Relaxed surfaces of K4SnSe4 (Pnma)

Miller indices refer to the conventional cell with roughly a = 14.4 Å, b = 10.3 Å, c = 8.4 Å. A slab's termination, or an adsorbate's site, needn't be the most stable one. Unless it was free, the lattice is the bulk crystal's, which may come from another functional.

A (011) slab (32 K, 32 Se and 8 Sn atoms), relaxed in r2SCAN:
72
Lattice="13.2677 0 0 0 14.6895 0 0 0 28.5536" pbc="T T F"
K 1.043 0.062 8.454
K 5.564 11.485 8.753
Se 12.817 6.436 8.942
K 12.021 10.111 8.878
Se 6.246 1.046 9.01
Se 2.347 11.828 9.119
Se 8.868 10.326 9.296
K 4.391 3.909 9.641
K 2.149 8.47 9.622
K 10.91 3.544 9.664
K 8.707 13.6 9.749
Se 1.141 2.738 10.138
Se 11.99 13.305 10.156
Se 7.829 4.721 10.274
Se 5.281 8.687 10.44
Sn 0.613 5.146 10.83
Sn 7.338 2.324 10.9
K 10.266 7.179 10.899
Sn 0.747 12.127 11.087
Sn 7.323 9.879 11.247
K 4.383 14.51 11.359
Se 2.819 6.083 11.62
Se 9.511 1.289 11.692
Se 0.058 9.844 11.965
Se 6.661 12.202 12.138
K 12.648 1.085 12.463
K 3.642 10.611 12.516
K 10.298 11.414 12.486
K 6.012 6.286 12.551
Se 12.248 4.97 12.792
Se 5.723 2.426 12.897
Se 1.769 13.466 12.948
Se 8.439 8.62 13.115
K 2.479 3.289 13.38
K 9.089 4.057 13.509
K 1.266 7.349 14.213
K 8.051 0.004 14.34
K 0.228 11.402 15.044
K 6.838 10.634 15.174
Se 0.878 1.275 15.438
Se 7.548 6.121 15.606
Se 3.594 9.771 15.657
Se 10.337 12.315 15.762
K 5.675 3.267 16.038
K 3.305 13.63 16.002
K 12.286 4.07 16.068
K 9.937 8.43 16.09
Se 2.656 4.858 16.415
Se 9.258 2.499 16.589
Se 13.073 8.634 16.862
Se 6.497 13.428 16.933
K 4.934 7.165 17.195
Sn 1.994 2.534 17.306
Sn 8.57 4.782 17.467
Sn 1.979 9.669 17.654
Sn 8.704 12.491 17.723
K 12.318 14.524 17.654
Se 4.036 1.343 18.113
Se 1.488 12.066 18.28
Se 10.595 5.96 18.397
Se 8.176 10.083 18.416
K 0.609 6.255 18.804
K 7.168 1.125 18.932
K 11.674 10.889 18.889
K 4.926 11.254 18.912
Se 0.448 2.981 19.257
Se 6.97 4.483 19.435
Se 3.071 8.39 19.543
Se 9.768 13.781 19.612
K 10.564 2.766 19.676
K 3.753 4.141 19.8
K 8.274 7.406 20.1

A (011) slab (32 K, 32 Se and 8 Sn atoms), relaxed in r2SCAN with the first 26 atoms held:
72
Lattice="13.2677 0 0 0 14.6895 0 0 0 27.8527" pbc="T T F"
Se 1.48 1.245 11.66
Se 8.113 6.1 11.66
Se 5.281 9.883 11.866
Se 11.915 12.151 11.866
K 8.842 10.668 12.371
K 2.208 11.367 12.371
K 4.711 1.13 12.566
K 11.344 6.215 12.566
Se 11.044 2.578 12.935
Se 4.41 4.766 12.935
Se 0.383 8.59 13.006
Se 7.017 13.444 13.006
K 7.86 3.323 13.576
K 1.226 4.022 13.576
K 0 0 14.277
K 6.634 7.345 14.277
K 12.041 10.668 14.978
K 5.408 11.367 14.978
Se 6.251 1.245 15.547
Se 12.885 6.1 15.547
Se 8.858 9.923 15.619
Se 2.224 12.111 15.619
K 1.923 8.475 15.988
K 8.557 13.56 15.988
K 11.06 3.323 16.183
K 4.426 4.022 16.183
K 6.332 0.071 8.447
K 12.966 7.274 8.447
K 4.085 10.285 8.792
K 10.719 11.749 8.792
Se 11.422 1.005 9.061
Se 4.788 6.34 9.061
Se 0.874 10.241 9.067
Se 7.508 11.794 9.067
K 7.352 8.425 9.635
K 0.718 13.609 9.635
K 2.968 3.529 9.805
K 9.602 3.816 9.805
Se 10.594 8.641 10.145
Se 3.96 13.393 10.145
Se 6.5 2.674 10.165
Se 13.134 4.671 10.165
Sn 12.586 2.296 10.916
Sn 5.952 5.049 10.916
Sn 12.609 9.829 11.091
Sn 5.975 12.206 11.091
K 2.992 7.396 11.563
K 9.626 14.638 11.563
Se 1.437 2.499 16.482
Se 8.071 4.846 16.482
Se 5.092 8.601 16.751
Se 11.726 13.433 16.751
Sn 7.379 2.533 17.413
Sn 0.745 4.812 17.413
K 10.755 7.492 17.608
Sn 7.201 9.749 17.588
Sn 0.567 12.285 17.588
K 4.121 14.542 17.608
Se 9.407 1.284 18.138
Se 2.774 6.061 18.138
Se 13.195 9.918 18.16
Se 6.561 12.116 18.16
K 12.64 1.045 18.804
K 6.006 6.299 18.804
K 3.527 10.667 18.938
K 10.161 11.367 18.938
Se 5.813 3.015 19.327
Se 12.447 4.329 19.327
Se 8.306 8.552 19.494
Se 1.672 13.482 19.494
K 2.627 3.273 19.886
K 9.261 4.071 19.886

A (100) slab (16 K, 16 Se and 4 Sn atoms), relaxed in r2SCAN:
36
Lattice="8.3796 0 0 0 10.2866 0 0 0 30.2495" pbc="T T F"
K 4.064 5.264 8.326
Se 7.213 9.758 8.904
Se 7.183 5.531 9.019
K 8.196 2.506 9.315
Sn 6.521 7.71 10.143
Se 2.981 2.729 10.286
Se 3.99 7.584 10.56
K 1.468 9.714 10.921
K 1.289 5.713 11.248
K 5.372 0.497 11.516
K 5.54 4.746 11.988
Se 7.48 7.748 12.525
Se 7.924 2.549 12.66
Sn 2.095 2.61 12.697
Se 2.979 0.522 13.778
Se 2.906 4.641 13.94
K 4.354 7.725 14.016
K 8.349 10.168 14.888
K 0.03 5.025 15.361
K 4.026 2.582 16.233
Se 5.474 9.784 16.31
Se 5.401 5.666 16.471
Se 0.456 7.692 17.589
Sn 6.285 7.753 17.552
Se 0.9 2.604 17.725
K 2.839 9.889 18.262
K 3.008 5.641 18.734
K 7.091 0.57 19.002
K 6.912 4.571 19.329
Se 4.39 2.441 19.689
Se 5.398 7.873 19.964
Sn 1.859 2.567 20.107
K 0.184 7.65 20.934
Se 1.197 0.387 21.231
Se 1.166 4.615 21.345
K 4.316 0.121 21.924

A (001) slab (32 K, 32 Se and 8 Sn atoms), relaxed in r2SCAN with the first 40 atoms held:
72
Lattice="10.2866 0 0 0 14.6895 0 0 0 33.0479" pbc="T T F"
K 2.572 1.13 12.222
K 0 7.345 12.334
K 5.143 7.345 12.334
K 7.715 13.56 12.446
Se 2.572 4.766 12.698
Se 7.715 4.806 13.349
Se 5.649 1.245 13.561
Se 9.781 1.245 13.561
K 0.508 11.367 13.652
K 4.635 11.367 13.652
Sn 7.715 2.447 14.344
Sn 7.715 9.792 14.514
K 0.508 4.022 15.206
K 4.635 4.022 15.206
Se 5.649 8.59 15.297
Se 9.781 8.59 15.297
Se 7.715 12.151 15.509
Se 2.572 12.111 16.16
K 7.715 6.215 16.412
K 0 0 16.524
K 5.143 0 16.524
K 2.572 8.475 16.636
Se 7.715 2.578 16.888
Se 2.572 2.539 17.539
Se 0.505 6.1 17.751
Se 4.638 6.1 17.751
K 5.651 10.668 17.842
K 9.779 10.668 17.842
Sn 2.572 4.898 18.534
Sn 2.572 12.242 18.704
K 5.651 3.323 19.396
K 9.779 3.323 19.396
Se 0.505 13.444 19.487
Se 4.638 13.444 19.487
Se 2.572 9.883 19.699
Se 7.715 9.923 20.349
K 2.572 1.13 20.602
K 0 7.345 20.714
K 5.143 7.345 20.714
K 7.715 13.56 20.825
K 2.573 7.829 7.53
Se 2.573 11.061 7.972
K 2.571 14.467 8.304
Se 2.571 2.75 9.346
Se 0.439 6.293 9.343
Se 4.705 6.292 9.343
K 10.114 9.945 9.67
K 5.32 9.951 9.672
Sn 2.572 5.156 10.124
Sn 2.572 11.798 10.424
Se 0.529 13.204 10.833
Se 4.614 13.205 10.834
K 5.487 3.45 11.056
K 9.942 3.45 11.057
Se 2.572 9.647 11.791
Se 7.716 9.916 11.957
Se 2.573 4.773 21.091
Se 7.716 5.042 21.257
K 0.344 11.24 21.992
K 4.799 11.239 21.991
Se 5.672 1.486 22.215
Se 9.757 1.484 22.214
Sn 7.715 2.891 22.624
Sn 7.715 9.534 22.923
K 0.177 4.739 23.376
K 4.971 4.745 23.377
Se 5.583 8.396 23.705
Se 9.848 8.398 23.705
Se 7.714 11.939 23.702
K 7.714 0.223 24.744
Se 7.716 3.628 25.076
K 7.716 6.861 25.518

A (010) slab (16 K, 16 Se and 4 Sn atoms), relaxed in r2SCAN with the first 10 atoms held:
36
Lattice="8.3796 0 0 0 14.6895 0 0 0 25.8466" pbc="T T F"
Se 2.963 1.245 12.418
K 5.508 3.323 12.415
Se 1.227 8.59 12.418
K 7.062 10.668 12.415
K 0 0 12.923
K 4.19 7.345 12.923
K 1.318 4.022 13.431
Se 7.153 6.1 13.429
K 2.872 11.367 13.431
Se 5.417 13.444 13.429
Se 3.027 1.179 8.231
Se 0.89 8.637 8.314
K 3.781 7.336 8.432
K 7.133 11.004 8.381
K 5.657 2.895 8.465
Se 4.431 10.012 10.206
Sn 2.263 2.426 10.251
Se 3.449 4.751 10.311
Sn 1.851 9.866 10.317
K 3.776 13.526 10.358
Se 8.142 2.833 10.505
K 0.328 6.125 10.472
Se 0.838 12.184 10.525
Se 3.952 4.512 15.342
Se 5.028 9.851 15.322
K 4.518 1.22 15.374
Se 7.639 2.593 15.535
K 7.966 8.509 15.488
Sn 6.041 12.168 15.529
Sn 6.453 4.919 15.595
Se 0.241 12.022 15.641
K 7.971 0.008 17.415
K 1.467 4.45 17.381
K 2.943 11.031 17.466
Se 5.08 13.397 17.533
Se 7.217 6.166 17.616
